Relaxed structures from a DFT study of these cases:
- N on O's site with added H near the interface of amorphous SiO2 on amorphous InGaZnO4 (model 2)
- N on O's site near the interface of amorphous SiO2 on amorphous InGaZnO4 (model 2)

They can include metastable forms and reference structures, such as a clean host or a free molecule. Learned potentials proposed many of the starting structures, and made any amorphous part.

A periodic cell (Ga20HIn20NO149Si35Zn20, charge +2), relaxed in r2SCAN:
246
Lattice="11 0 0 0 11 0 0 0 26.7144" pbc="T T T"
In 10.989 9.011 0.018
In 8.435 5.834 0.117
O 3.499 9.005 0.128
Zn 9.043 1.141 0.219
O 7.012 1.473 0.151
O 7.248 3.972 0.547
Zn 10.758 3.504 0.566
O 6.701 6.919 0.761
Zn 5.894 0.191 0.923
O 6.755 9.48 0.906
O 9.74 10.511 0.976
Ga 2.552 10.47 1.076
Zn 2.659 7.51 1.205
O 9.718 7.753 1.233
Zn 2.396 2.502 1.696
O 3.952 6.208 1.727
O 9.607 2.402 1.827
O 1.45 9.13 1.81
O 4.246 10.992 1.767
O 1.07 4.041 1.973
O 1.647 0.802 2.141
O 9.107 5.304 2.1
In 8.469 9.178 2.214
Zn 10.716 6.56 2.338
Zn 10.591 0.648 2.415
In 7.902 3.416 2.543
In 5.723 6.634 2.605
O 1.481 6.795 2.984
O 3.487 3.245 3.058
In 2.822 5.188 3.174
O 6.634 1.953 3.32
Ga 4.595 10.194 3.421
O 7.477 7.603 3.458
O 8.959 10.728 3.519
Ga 1.669 8.556 3.619
In 0.021 3.48 3.664
O 6.765 5.037 3.653
O 3.567 8.69 3.744
Ga 8.51 5.954 3.82
O 6.383 10.12 3.791
Zn 4.862 2.328 3.997
Zn 1.953 0.761 4.217
O 0.183 1.547 4.251
Ga 7.399 0.612 4.363
O 9.163 4.028 4.369
O 10.056 6.757 4.418
O 3.896 0.561 4.451
O 4.446 6.187 4.487
O 0.978 9.931 4.655
O 1.534 4.564 5.041
Zn 6.94 8.633 5.138
Zn 10.113 10.98 5.115
Ga 5.788 5.104 5.342
Ga 3.747 7.647 5.503
O 8.656 1.259 5.604
O 4.645 3.566 5.629
O 1.819 7.695 5.628
Ga 2.797 3.519 6.016
In 0.305 6.221 5.997
O 5.056 8.938 6.008
O 6.192 0.936 6.195
O 2.398 1.713 6.233
O 6.709 6.738 6.178
O 8.374 9.499 6.157
In 9.037 3.163 6.332
O 7.11 4.236 6.436
In 4.348 0.013 6.455
Ga 1.156 9.392 6.51
O 10.975 10.858 6.912
O 9.658 5.217 7.007
Zn 7.846 0.324 7.224
Zn 6.124 2.679 7.195
O 3.981 6.638 7.166
Ga 0.898 1.379 7.314
Ga 7.864 5.805 7.299
O 2.746 9.88 7.281
O 10.88 2.891 7.35
Zn 5.599 7.699 7.531
Ga 9.211 8.868 7.627
O 0.021 8.354 7.699
O 2.751 3.991 7.799
O 8.001 2.209 8.074
Ga 2.944 5.752 8.348
O 1.091 6.067 8.356
O 8.611 7.288 8.36
Zn 0.013 4.433 8.468
O 4.516 0.663 8.55
Zn 3.33 2.376 8.732
O 8.381 10.105 8.807
O 1.686 1.229 8.992
O 5.451 3.181 8.957
O 7.05 5.528 9.046
O 5.428 8.736 9.069
In 3.6 9.794 9.172
Ga 0.661 7.68 9.422
Ga 8.589 2.687 9.715
O 2.519 7.953 9.795
O 9.416 4.412 9.933
Ga 5.62 4.749 9.884
Ga 8.669 6.188 9.877
O 10.027 1.601 10.028
O 3.88 5.563 10.008
Zn 9.752 10.725 10.074
In 6.998 9.158 10.287
In 5.347 1.522 10.361
Ga 0.793 2.025 10.351
O 1.188 3.848 10.54
O 0.077 9.285 10.508
O 3.615 2.614 10.704
O 10.539 6.705 10.778
O 7.391 2.246 11.085
O 7.952 7.363 11.117
O 3.428 10.634 11.058
Ga 3.564 7.244 11.248
O 6.008 10.779 11.324
Ga 2.902 4.156 11.369
Zn 10.748 4.79 11.423
O 8.593 10.007 11.57
O 5.927 4.891 11.714
In 1.561 10.132 11.755
O 0.833 1.123 11.939
O 5.26 7.958 11.856
In 9.685 8.303 12.122
O 2.691 5.891 12.288
O 2.763 8.457 12.541
In 7.508 0.548 12.569
Zn 7.083 3.585 12.592
In 6.726 6.597 12.692
In 4.462 9.829 12.748
O 2.928 3.486 13.146
O 10.707 3.816 13.171
O 8.351 4.983 13.16
Zn 1.513 7.192 13.424
O 6.184 2.153 13.477
O 0.303 8.949 13.467
In 1.306 2.172 13.588
O 8.23 7.852 13.731
O 2.249 10.788 13.784
O 8.942 0.85 13.925
Si 9.725 4.788 14.034
O 10.625 6.247 13.973
O 5.738 10.758 14.137
In 3.541 5.109 14.208
O 5.386 6.226 14.372
Si 1.105 9.953 14.562
H 10.353 6.81 14.725
Si 5.665 1.284 14.753
O 0.082 0.045 15.137
O 4.159 1.634 15.227
O 2.312 6.555 15.157
Si 9.467 0.143 15.25
Si 8.258 8.203 15.323
O 1.665 2.691 15.467
O 8.844 9.672 15.54
O 8.277 3.563 15.596
O 4.204 8.283 15.591
N 9.416 4.513 15.727
Si 5.403 7.194 15.713
O 1.642 9.013 15.748
O 6.76 8.011 15.881
O 6.669 1.575 16.005
Si 3.114 2.511 16.088
O 9.191 7.138 16.142
Si 2.704 7.855 16.088
O 3.846 4.05 16.168
O 9.207 1.099 16.518
Si 8.057 2.214 16.558
O 5.103 6.205 16.944
Si 9.23 5.739 17.018
Si 4.569 4.783 17.483
O 2.968 1.967 17.571
O 2.725 7.608 17.655
O 7.898 5.35 17.836
O 5.773 3.88 18.005
O 8.044 2.711 18.085
O 10.384 5.995 18.116
O 0.638 0.768 18.392
Si 7.278 4.034 18.589
O 3.516 4.945 18.663
Si 1.893 1.771 18.757
O 1.288 3.189 19.23
Si 2.51 7.944 19.228
O 9.801 9.758 19.247
O 0.988 7.535 19.542
O 2.923 9.468 19.528
Si 10.771 0.044 19.573
Si 10.751 6.506 19.64
O 2.822 1.103 19.9
O 7.355 4.095 20.182
Si 3.676 5.461 20.212
O 3.449 7.048 20.169
O 9.831 1.12 20.354
O 9.596 7.393 20.367
O 0.081 5.162 20.492
Si 2.493 10.659 20.548
Si 9.212 8.96 20.584
O 0.894 10.55 20.646
Si 1.166 3.96 20.653
O 5.149 5.268 20.764
O 7.622 9.019 20.949
O 2.579 4.65 21.058
Si 6.412 4.54 21.432
Si 9.317 0.557 21.796
O 0.867 2.821 21.758
O 9.75 9.942 21.817
O 7.696 0.514 21.877
O 3.138 10.618 21.998
O 5.856 3.26 22.244
Si 7.162 9.99 22.202
O 5.569 9.859 22.284
O 7.205 5.569 22.353
O 9.974 1.455 22.963
Si 4.366 10.633 23.025
Si 0.389 2.225 23.175
O 4.917 1.094 23.432
O 9.543 4.987 23.406
O 8.811 7.421 23.387
Si 5.319 2.638 23.618
Si 8.211 5.918 23.566
O 7.765 9.723 23.694
O 1.351 1.205 24.016
O 3.954 3.361 24.18
O 0.399 3.455 24.208
O 0.904 5.979 24.261
Si 8.83 8.702 24.377
O 3.849 9.903 24.363
Si 10.726 4.88 24.478
O 6.473 2.865 24.751
O 3.182 7.327 24.778
O 10.265 9.233 24.821
O 7.541 5.686 24.988
Si 3.971 8.635 25.344
Si 2.026 6.348 25.367
O 5.553 8.298 25.439
Si 1.206 1.242 25.642
Si 3.463 3.514 25.708
O 8.135 8.232 25.799
O 2.732 4.941 25.908
O 10.219 4.9 26.042
O 10.795 1.81 26.204
O 2.39 2.334 26.242
O 1.528 10.78 26.251
Si 6.381 2.936 26.37
Si 6.703 8.25 26.539
O 1.281 7.123 26.583
O 4.764 3.179 26.672

A periodic cell (Ga20HIn20NO149Si35Zn20, charge +1, net moment 1 μB), relaxed in r2SCAN:
246
Lattice="11 0 0 0 11 0 0 0 26.7144" pbc="T T T"
O 6.986 1.461 0.141
In 8.402 5.806 0.094
In 10.995 9.031 0.06
Zn 9.022 1.156 0.23
O 3.529 9.056 0.164
O 7.249 3.964 0.525
Zn 10.718 3.521 0.613
O 6.707 6.925 0.739
O 6.791 9.5 0.906
Zn 5.894 0.194 0.984
O 9.742 10.539 0.984
Ga 2.542 10.522 1.108
Zn 2.663 7.566 1.245
O 9.722 7.793 1.274
Zn 2.352 2.55 1.72
O 3.949 6.234 1.687
O 4.224 0.061 1.793
O 9.537 2.407 1.791
O 1.434 9.178 1.814
O 1.014 4.076 2.016
O 9.069 5.324 2.095
O 1.614 0.851 2.157
Zn 10.699 6.55 2.345
In 8.485 9.216 2.25
Zn 10.557 0.717 2.438
In 7.88 3.435 2.567
In 5.711 6.654 2.582
O 1.475 6.831 2.944
O 3.518 3.319 2.976
In 2.822 5.237 3.179
O 6.59 1.99 3.341
O 7.455 7.634 3.45
Ga 4.549 10.257 3.453
O 8.929 10.801 3.526
O 6.737 5.059 3.637
Ga 1.617 8.589 3.632
O 3.523 8.749 3.704
In 0.041 3.593 3.78
Ga 8.476 5.979 3.828
O 6.347 10.177 3.757
Zn 4.808 2.382 4.014
Zn 1.904 0.825 4.248
O 0.144 1.627 4.255
Ga 7.354 0.652 4.393
O 9.128 4.062 4.393
O 4.423 6.248 4.416
O 10.048 6.741 4.416
O 3.843 0.618 4.481
O 0.901 10.007 4.617
Zn 10.073 0.079 5.14
O 1.521 4.631 5.078
Zn 6.859 8.671 5.101
Ga 5.715 5.132 5.319
Ga 3.704 7.706 5.449
O 1.78 7.774 5.541
O 8.602 1.315 5.632
O 4.557 3.63 5.602
O 5.011 9.001 5.971
Ga 2.752 3.605 6.122
In 0.245 6.325 6.079
O 6.638 6.72 6.127
O 8.279 9.554 6.093
O 6.139 0.963 6.232
O 2.354 1.786 6.273
In 8.991 3.219 6.375
O 7.019 4.214 6.408
In 4.271 0.072 6.499
Ga 1.07 9.466 6.457
O 10.959 10.949 6.933
O 3.951 6.665 7.035
O 9.534 5.293 7.099
Zn 7.813 0.365 7.26
Zn 6.102 2.683 7.251
Ga 7.716 5.775 7.321
O 2.668 9.875 7.26
Ga 0.873 1.468 7.381
O 10.842 2.982 7.382
O 10.849 8.297 7.434
Zn 5.553 7.728 7.477
Ga 9.034 8.819 7.554
O 2.778 4.092 7.891
O 8.005 2.255 8.109
O 1.044 6.081 8.165
Ga 2.948 5.923 8.355
O 8.209 7.38 8.364
Zn 10.911 4.52 8.544
O 4.405 0.584 8.589
O 8.351 10.108 8.768
Zn 3.318 2.497 8.882
O 5.359 3.048 9.004
O 1.646 1.435 9.061
O 7.172 5.223 9.077
O 5.413 8.684 9.064
In 3.543 9.663 9.144
Ga 0.638 7.776 9.207
O 2.549 7.717 9.561
Ga 8.582 2.695 9.77
O 4.122 5.715 9.822
Ga 8.698 6.161 9.812
Ga 5.624 4.631 9.914
O 0.478 9.533 10.005
Zn 9.841 10.561 9.958
O 9.502 4.369 10.102
O 9.923 1.492 10.167
O 10.34 7.01 10.272
In 7.056 8.947 10.254
In 5.269 1.299 10.4
Ga 0.661 1.973 10.479
O 3.679 2.569 10.898
O 1.051 3.732 10.969
O 3.495 10.523 11.043
O 7.336 2.153 11.069
Ga 3.66 7.039 11.134
O 7.868 7.122 11.173
O 6.109 10.597 11.318
O 8.755 9.732 11.493
Ga 2.754 3.832 11.742
In 1.571 10.039 11.695
O 5.858 4.728 11.754
Zn 10.581 4.721 11.837
O 5.258 7.817 11.886
O 0.889 1.011 12.026
In 9.645 7.937 12.238
O 2.965 5.62 12.267
O 2.672 8.211 12.3
In 7.697 0.414 12.357
Zn 6.887 3.37 12.636
In 4.413 9.618 12.736
In 6.675 6.406 12.755
O 10.727 6.274 12.916
Zn 1.415 7.035 13.2
O 0.291 9.059 13.312
O 8.074 4.734 13.447
O 6.207 1.791 13.47
O 10.303 3.423 13.514
O 2.582 3.371 13.569
In 0.883 2.085 13.735
O 9.021 0.745 13.809
O 8.147 7.606 13.824
O 2.451 10.504 13.764
O 5.573 10.429 14.226
In 3.475 5.128 14.265
O 5.308 6.205 14.441
Si 9.164 4.1 14.494
Si 1.157 9.864 14.456
Si 5.655 0.948 14.742
O 0.194 0.102 14.978
Si 9.537 0.01 15.114
O 2.164 6.521 15.104
O 4.202 1.536 15.256
O 8.947 9.542 15.339
O 8.265 3.062 15.382
Si 8.193 8.12 15.354
O 4.052 8.235 15.62
O 1.636 2.302 15.738
Si 5.323 7.234 15.731
N 9.923 4.884 15.822
O 1.469 8.958 15.75
O 6.646 8.108 15.865
O 6.644 1.127 16.034
Si 2.538 7.794 16.06
Si 3.259 2.412 16.166
O 3.816 3.998 16.184
H 1.105 1.804 16.387
O 9.256 0.869 16.451
Si 8.005 1.893 16.466
O 8.993 7.263 16.451
O 5.07 6.224 16.976
Si 9.406 5.863 17.13
Si 4.633 4.76 17.463
O 2.548 7.55 17.64
O 3.137 1.978 17.689
O 5.894 3.871 17.841
O 8.176 5.135 17.902
O 8 2.477 17.967
O 10.517 6.204 18.254
O 0.776 0.889 18.424
Si 7.384 3.862 18.509
O 3.63 4.847 18.693
Si 2.062 1.833 18.893
Si 2.586 7.958 19.207
O 1.454 3.254 19.328
O 9.892 9.84 19.263
O 2.995 9.501 19.452
Si 10.862 0.125 19.578
Si 10.864 6.602 19.788
O 1.149 7.576 19.808
O 2.959 1.113 20.016
O 3.675 7.091 20.006
O 7.354 3.87 20.115
Si 3.82 5.504 20.181
O 9.932 1.211 20.357
O 9.714 7.502 20.499
O 0.153 5.206 20.581
Si 9.309 9.065 20.625
O 0.985 10.593 20.624
Si 2.585 10.627 20.553
Si 1.292 4.061 20.736
O 5.295 5.293 20.716
O 7.716 9.127 20.966
O 2.689 4.81 21.091
Si 6.503 4.464 21.372
Si 9.396 0.667 21.806
O 1.028 2.905 21.827
O 9.848 10.063 21.839
O 7.775 0.604 21.906
O 3.199 10.466 22.002
O 5.843 3.276 22.237
O 7.377 5.468 22.246
Si 7.253 10.072 22.236
O 5.664 9.916 22.334
O 10.041 1.593 22.952
Si 4.408 10.632 23.044
Si 0.477 2.305 23.218
O 4.859 1.138 23.379
O 9.639 5.019 23.414
O 8.793 7.434 23.36
Si 8.27 5.899 23.525
Si 5.296 2.665 23.614
O 7.871 9.783 23.713
O 1.385 1.234 24.041
O 3.943 3.396 24.186
O 0.495 3.516 24.267
O 0.946 6.041 24.285
Si 8.873 8.688 24.385
O 3.897 9.949 24.402
Si 10.788 4.93 24.521
O 6.459 2.849 24.74
O 3.219 7.376 24.806
O 10.321 9.17 24.832
O 7.561 5.653 24.924
Si 2.062 6.401 25.4
O 5.584 8.341 25.447
Si 4.003 8.679 25.387
Si 1.212 1.278 25.671
Si 3.463 3.548 25.724
O 8.158 8.212 25.789
O 2.754 4.984 25.924
O 10.24 4.94 26.067
O 10.789 1.84 26.202
O 2.384 2.38 26.263
O 1.542 10.816 26.266
Si 6.373 2.925 26.364
Si 6.735 8.272 26.547
O 1.305 7.169 26.603
O 4.767 3.197 26.666

A periodic cell (Ga20HIn20NO149Si35Zn20, charge +1, net moment 1 μB), relaxed in r2SCAN:
246
Lattice="11 0 0 0 11 0 0 0 26.7144" pbc="T T T"
In 10.994 9.034 0.046
O 6.995 1.479 0.149
In 8.421 5.827 0.102
Zn 9.03 1.161 0.22
O 3.524 9.045 0.155
O 7.248 3.981 0.538
Zn 10.731 3.522 0.592
O 6.711 6.932 0.746
O 6.777 9.503 0.903
Zn 5.892 0.202 0.955
O 9.739 10.54 0.979
Ga 2.546 10.514 1.09
Zn 2.663 7.554 1.228
O 9.721 7.789 1.26
Zn 2.362 2.54 1.697
O 3.95 6.226 1.685
O 4.229 0.054 1.777
O 9.557 2.413 1.796
O 1.436 9.173 1.805
O 1.03 4.072 1.998
O 1.622 0.842 2.146
O 9.087 5.326 2.095
In 8.479 9.214 2.235
Zn 10.706 6.56 2.338
Zn 10.566 0.706 2.425
In 7.887 3.435 2.558
In 5.713 6.654 2.578
O 1.48 6.827 2.944
O 3.506 3.298 2.986
In 2.819 5.223 3.163
O 6.603 1.984 3.333
O 7.461 7.633 3.447
Ga 4.561 10.246 3.433
O 8.936 10.786 3.525
O 6.744 5.06 3.629
Ga 1.633 8.586 3.619
In 0.034 3.572 3.744
O 3.539 8.735 3.695
Ga 8.486 5.982 3.819
O 6.354 10.167 3.759
Zn 4.821 2.367 3.993
Zn 1.915 0.812 4.226
O 0.154 1.614 4.245
Ga 7.363 0.644 4.383
O 9.135 4.061 4.381
O 4.423 6.232 4.419
O 10.052 6.755 4.411
O 3.853 0.605 4.464
O 0.921 9.996 4.615
Zn 10.084 0.074 5.128
O 1.526 4.613 5.055
Zn 6.876 8.67 5.102
Ga 5.726 5.124 5.305
Ga 3.715 7.691 5.447
O 1.796 7.765 5.544
O 8.608 1.308 5.622
O 4.577 3.609 5.592
O 5.011 8.993 5.969
Ga 2.758 3.57 6.077
In 0.264 6.315 6.053
O 6.646 6.732 6.114
O 8.281 9.56 6.117
O 6.144 0.954 6.218
O 2.364 1.752 6.27
In 8.995 3.212 6.356
O 7.038 4.224 6.393
In 4.275 0.06 6.481
Ga 1.09 9.455 6.454
O 10.957 10.927 6.922
O 9.553 5.294 7.063
O 3.964 6.658 7.053
Zn 6.104 2.684 7.208
Zn 7.814 0.362 7.256
O 10.857 2.97 7.329
Ga 7.741 5.794 7.287
O 2.675 9.875 7.275
Ga 0.869 1.446 7.376
Zn 5.563 7.73 7.473
O 10.88 8.3 7.464
Ga 9.074 8.852 7.571
O 2.782 4.051 7.847
O 8.009 2.245 8.1
O 1.076 6.08 8.158
Ga 2.957 5.859 8.329
O 8.272 7.386 8.355
Zn 10.927 4.503 8.48
O 4.418 0.598 8.573
Zn 3.309 2.445 8.823
O 8.357 10.113 8.796
O 5.391 3.069 8.963
O 7.113 5.307 9.035
O 1.62 1.41 9.064
O 5.422 8.695 9.053
Ga 0.653 7.767 9.219
In 3.562 9.691 9.156
O 2.549 7.772 9.625
Ga 8.583 2.677 9.767
Ga 8.672 6.152 9.783
Ga 5.609 4.647 9.879
O 4.034 5.652 9.865
O 9.476 4.372 10.005
Zn 9.798 10.598 10.036
O 0.365 9.459 10.113
O 9.95 1.519 10.161
O 10.41 6.861 10.283
In 7.054 8.944 10.259
In 5.307 1.356 10.36
Ga 0.679 2.041 10.488
O 3.67 2.582 10.803
O 1.116 3.84 10.801
O 3.455 10.562 11.048
O 7.342 2.124 11.078
Ga 3.632 7.088 11.15
O 7.913 7.125 11.171
O 6.064 10.605 11.283
Zn 10.824 5.123 11.436
Ga 2.837 3.958 11.592
O 8.699 9.74 11.558
O 5.885 4.731 11.718
In 1.541 10.081 11.71
O 5.284 7.821 11.827
O 0.869 1.081 12.031
O 2.921 5.716 12.275
In 9.652 7.959 12.281
O 2.718 8.312 12.395
In 7.578 0.371 12.455
Zn 6.9 3.373 12.624
In 6.684 6.393 12.742
In 4.456 9.637 12.681
O 10.784 6.294 12.907
Zn 1.472 7.063 13.282
O 0.284 9.081 13.31
O 2.808 3.37 13.355
O 6.194 1.835 13.502
O 8.127 4.664 13.461
H 9.756 2.192 13.62
O 8.975 0.78 13.846
In 1.414 1.847 13.832
O 10.238 3.053 13.782
O 8.156 7.546 13.824
O 2.305 10.697 13.825
O 5.602 10.478 14.165
In 3.487 5.062 14.284
O 5.303 6.213 14.405
Si 1.08 9.883 14.505
Si 9.134 4.048 14.59
Si 5.606 0.988 14.767
O 0.108 0.048 15.083
O 2.204 6.485 15.129
Si 9.48 0.018 15.171
O 4.149 1.521 15.252
Si 8.17 8.104 15.344
O 8.879 9.54 15.267
O 8.2 3.093 15.524
O 4.052 8.245 15.601
O 1.712 2.54 15.68
Si 5.314 7.234 15.703
O 1.475 8.912 15.714
N 9.972 4.983 15.75
O 6.624 8.13 15.82
O 6.566 1.143 16.076
Si 2.557 7.777 16.073
Si 3.209 2.443 16.184
O 3.945 3.989 16.18
O 9.133 0.817 16.514
O 8.957 7.259 16.456
Si 7.926 1.881 16.561
O 5.099 6.244 16.961
Si 9.446 5.871 17.124
Si 4.674 4.775 17.465
O 3.167 1.98 17.708
O 2.568 7.579 17.656
O 5.944 3.945 17.923
O 8.285 5.083 17.934
O 7.946 2.431 18.07
O 10.564 6.257 18.222
O 0.748 0.826 18.43
Si 7.428 3.871 18.574
O 3.627 4.87 18.66
Si 2.013 1.813 18.827
Si 2.598 7.967 19.232
O 1.398 3.236 19.279
O 9.868 9.813 19.278
O 3.012 9.504 19.491
Si 10.854 0.091 19.587
Si 10.875 6.606 19.779
O 1.157 7.581 19.825
O 2.887 1.129 20.007
O 3.675 7.078 20.024
O 7.415 3.917 20.178
Si 3.806 5.485 20.164
O 9.924 1.18 20.367
O 0.139 5.195 20.549
O 9.708 7.478 20.501
Si 9.292 9.038 20.636
O 0.962 10.542 20.646
Si 2.56 10.647 20.56
Si 1.267 4.033 20.687
O 5.274 5.255 20.712
O 7.698 9.096 20.977
O 2.668 4.775 21.052
Si 6.497 4.479 21.397
Si 9.382 0.643 21.81
O 0.994 2.897 21.802
O 7.76 0.587 21.903
O 9.819 10.034 21.859
O 3.183 10.526 22.014
O 5.862 3.266 22.249
Si 7.232 10.059 22.231
O 7.314 5.514 22.292
O 5.641 9.911 22.322
O 10.028 1.568 22.959
Si 4.401 10.642 23.044
Si 0.461 2.296 23.195
O 4.887 1.13 23.421
O 9.607 5.017 23.414
O 8.803 7.442 23.376
Si 8.252 5.918 23.542
Si 5.312 2.663 23.623
O 7.834 9.778 23.72
O 1.384 1.239 24.027
O 3.954 3.397 24.185
O 0.473 3.509 24.247
O 0.932 6.035 24.274
Si 8.863 8.708 24.385
O 3.89 9.942 24.398
Si 10.771 4.923 24.503
O 6.47 2.871 24.752
O 3.208 7.368 24.798
O 10.307 9.206 24.831
O 7.559 5.678 24.952
Si 2.05 6.393 25.387
O 5.577 8.326 25.444
Si 3.997 8.67 25.374
Si 1.214 1.276 25.653
Si 3.465 3.548 25.717
O 8.157 8.231 25.797
O 2.744 4.979 25.917
O 10.239 4.936 26.058
O 10.794 1.837 26.199
O 2.389 2.374 26.254
O 1.541 10.814 26.254
Si 6.376 2.943 26.371
Si 6.729 8.273 26.542
O 1.296 7.163 26.594
O 4.766 3.204 26.671

A periodic cell (Ga20HIn20NO149Si35Zn20, charge +1, net moment 1 μB), relaxed in r2SCAN:
246
Lattice="11 0 0 0 11 0 0 0 26.7144" pbc="T T T"
In 8.394 5.802 0.07
In 10.996 9.051 0.061
Zn 9.023 1.184 0.228
O 6.988 1.474 0.166
O 3.538 9.067 0.163
O 7.246 3.975 0.535
Zn 10.733 3.539 0.597
O 6.698 6.918 0.732
O 6.8 9.499 0.894
Zn 5.892 0.182 0.964
O 9.742 10.568 0.981
Ga 2.545 10.537 1.098
Zn 2.665 7.584 1.24
O 9.733 7.835 1.296
Zn 2.355 2.564 1.714
O 3.947 6.248 1.686
O 4.225 0.08 1.783
O 9.555 2.44 1.796
O 1.439 9.196 1.807
O 1.025 4.101 2.002
O 9.075 5.353 2.084
O 1.618 0.865 2.153
In 8.488 9.251 2.25
Zn 10.703 6.573 2.335
Zn 10.567 0.741 2.428
In 7.892 3.462 2.57
In 5.71 6.678 2.575
O 1.472 6.851 2.946
O 3.489 3.325 3.01
In 2.815 5.256 3.168
O 6.6 2.03 3.351
O 7.453 7.664 3.438
Ga 4.553 10.275 3.443
O 8.931 10.84 3.525
O 6.744 5.091 3.626
Ga 1.617 8.611 3.623
O 3.526 8.764 3.689
O 6.354 10.211 3.738
In 0.038 3.614 3.756
Ga 8.482 6.016 3.814
Zn 4.817 2.402 4.004
Zn 1.912 0.849 4.236
O 0.155 1.655 4.252
Ga 7.36 0.686 4.395
O 9.142 4.102 4.396
O 4.418 6.262 4.416
O 10.043 6.778 4.426
O 3.849 0.638 4.472
O 0.911 10.031 4.608
Zn 10.077 0.118 5.128
O 1.517 4.656 5.071
Zn 6.866 8.706 5.083
Ga 5.729 5.163 5.302
Ga 3.701 7.725 5.436
O 1.782 7.795 5.542
O 8.615 1.369 5.629
O 4.58 3.648 5.608
O 5.006 9.03 5.939
Ga 2.757 3.625 6.09
In 0.242 6.341 6.083
O 6.637 6.767 6.107
O 8.276 9.605 6.078
O 6.15 0.989 6.206
O 2.352 1.811 6.267
In 9.016 3.269 6.389
O 7.048 4.269 6.384
Ga 1.079 9.492 6.444
In 4.284 0.086 6.481
O 10.956 10.971 6.916
O 3.95 6.702 7.042
O 9.549 5.334 7.135
Zn 7.825 0.427 7.247
Zn 6.101 2.734 7.176
Ga 7.734 5.839 7.292
O 2.673 9.908 7.257
Ga 0.863 1.492 7.373
O 10.853 3.023 7.416
O 10.85 8.323 7.416
Zn 5.551 7.773 7.452
Ga 9.047 8.878 7.532
O 2.781 4.111 7.862
O 7.998 2.302 8.114
O 1.052 6.115 8.19
Ga 2.946 5.927 8.334
O 8.208 7.45 8.347
O 4.409 0.657 8.56
Zn 10.951 4.531 8.63
O 8.353 10.172 8.746
Zn 3.306 2.489 8.809
O 5.4 3.128 8.936
O 1.645 1.417 9.047
O 7.148 5.313 9.038
O 5.398 8.779 9.001
Ga 0.601 7.811 9.191
In 3.532 9.754 9.151
O 2.51 7.808 9.588
Ga 8.581 2.732 9.778
O 4.076 5.748 9.848
Ga 8.668 6.2 9.802
Ga 5.612 4.698 9.859
O 0.387 9.552 9.988
Zn 9.785 10.626 10.003
O 9.932 1.542 10.132
O 9.452 4.411 10.161
In 7.049 9.049 10.165
In 5.34 1.434 10.319
O 10.301 7.043 10.264
Ga 0.675 1.996 10.463
O 3.71 2.663 10.78
O 1.05 3.807 10.802
O 3.38 10.586 11.042
O 7.354 2.197 11.106
Ga 3.507 7.135 11.118
O 7.796 7.197 11.136
O 6.047 10.684 11.222
O 8.68 9.748 11.518
Ga 2.759 3.936 11.596
O 5.977 4.794 11.706
In 1.464 10.056 11.673
O 5.112 7.994 11.765
Zn 10.625 4.638 11.897
O 0.85 1.041 12.003
In 9.617 7.931 12.198
O 2.908 5.698 12.251
In 7.548 0.393 12.436
O 2.6 8.289 12.376
Zn 6.925 3.442 12.64
In 6.392 6.621 12.585
In 4.293 9.754 12.729
O 10.691 6.253 12.902
Zn 1.389 7.007 13.237
O 2.723 3.339 13.348
O 0.228 9.055 13.258
O 6.193 1.94 13.514
O 10.531 3.287 13.563
In 1.197 1.9 13.814
O 8.297 4.533 13.767
H 8.363 5.527 13.794
O 8.111 7.165 13.805
O 2.293 10.629 13.802
O 8.805 0.579 13.947
O 5.621 10.542 14.089
In 3.414 5.014 14.277
O 5.229 6.192 14.341
Si 1.045 9.839 14.461
Si 5.617 1.04 14.739
Si 9.517 3.812 14.71
O 0.043 10.979 15.047
O 2.153 6.448 15.11
O 9.018 9.196 15.12
O 4.136 1.477 15.226
Si 9.417 10.763 15.157
Si 8.157 7.858 15.293
O 8.683 2.752 15.585
O 4.019 8.205 15.592
O 1.679 2.463 15.677
Si 5.28 7.192 15.658
O 6.604 8.088 15.697
O 1.428 8.863 15.675
N 10.198 4.771 15.945
O 6.565 1.216 16.046
Si 2.513 7.74 16.049
Si 3.183 2.385 16.15
O 3.943 3.933 16.144
O 8.812 6.969 16.441
O 8.978 0.351 16.595
Si 8.025 1.651 16.583
O 5.128 6.176 16.901
Si 9.516 5.724 17.197
Si 4.735 4.693 17.41
O 2.528 7.549 17.633
O 3.164 1.943 17.682
O 6.04 3.876 17.808
O 8.439 4.856 18.02
O 7.981 2.244 18.077
O 10.558 6.327 18.264
O 0.74 0.813 18.427
Si 7.468 3.691 18.568
O 3.723 4.783 18.633
Si 2.018 1.79 18.812
Si 2.622 7.941 19.207
O 1.418 3.219 19.271
O 9.873 9.791 19.308
O 3.039 9.477 19.465
Si 10.863 0.071 19.594
Si 10.908 6.613 19.826
O 3.734 7.041 19.933
O 1.209 7.56 19.866
O 2.897 1.103 19.987
Si 3.865 5.452 20.116
O 7.364 3.742 20.167
O 9.947 1.168 20.381
Si 2.58 10.618 20.537
O 0.17 5.18 20.552
O 9.759 7.48 20.576
O 0.984 10.508 20.63
Si 1.306 4.023 20.677
O 5.329 5.246 20.687
Si 9.32 9.035 20.682
O 2.712 4.77 21.007
O 7.725 9.092 21.017
Si 6.512 4.416 21.378
Si 9.408 0.647 21.832
O 1.045 2.899 21.807
O 7.786 0.586 21.936
O 9.851 10.042 21.893
O 3.207 10.493 21.989
O 7.389 5.439 22.229
O 5.828 3.262 22.266
O 5.664 9.917 22.349
Si 7.254 10.059 22.265
O 10.055 1.595 22.962
Si 4.4 10.632 23.044
Si 0.494 2.311 23.201
O 4.853 1.129 23.423
O 9.65 5.018 23.401
O 8.787 7.423 23.362
Si 8.273 5.883 23.509
Si 5.286 2.656 23.64
O 7.854 9.768 23.751
O 1.399 1.244 24.039
O 3.938 3.399 24.206
O 0.514 3.523 24.252
O 0.953 6.05 24.287
Si 8.873 8.673 24.392
O 3.875 9.934 24.391
Si 10.798 4.933 24.506
O 6.45 2.846 24.763
O 3.23 7.364 24.826
O 10.319 9.161 24.838
O 7.557 5.627 24.905
Si 2.06 6.403 25.411
O 5.592 8.352 25.442
Si 4.007 8.679 25.384
Si 1.211 1.287 25.664
Si 3.458 3.553 25.739
O 8.169 8.172 25.798
O 2.741 4.984 25.945
O 10.24 4.946 26.052
O 10.789 1.855 26.196
O 2.383 2.381 26.275
O 1.535 10.825 26.264
Si 6.366 2.932 26.383
Si 6.74 8.266 26.542
O 1.301 7.177 26.61
O 4.76 3.205 26.69
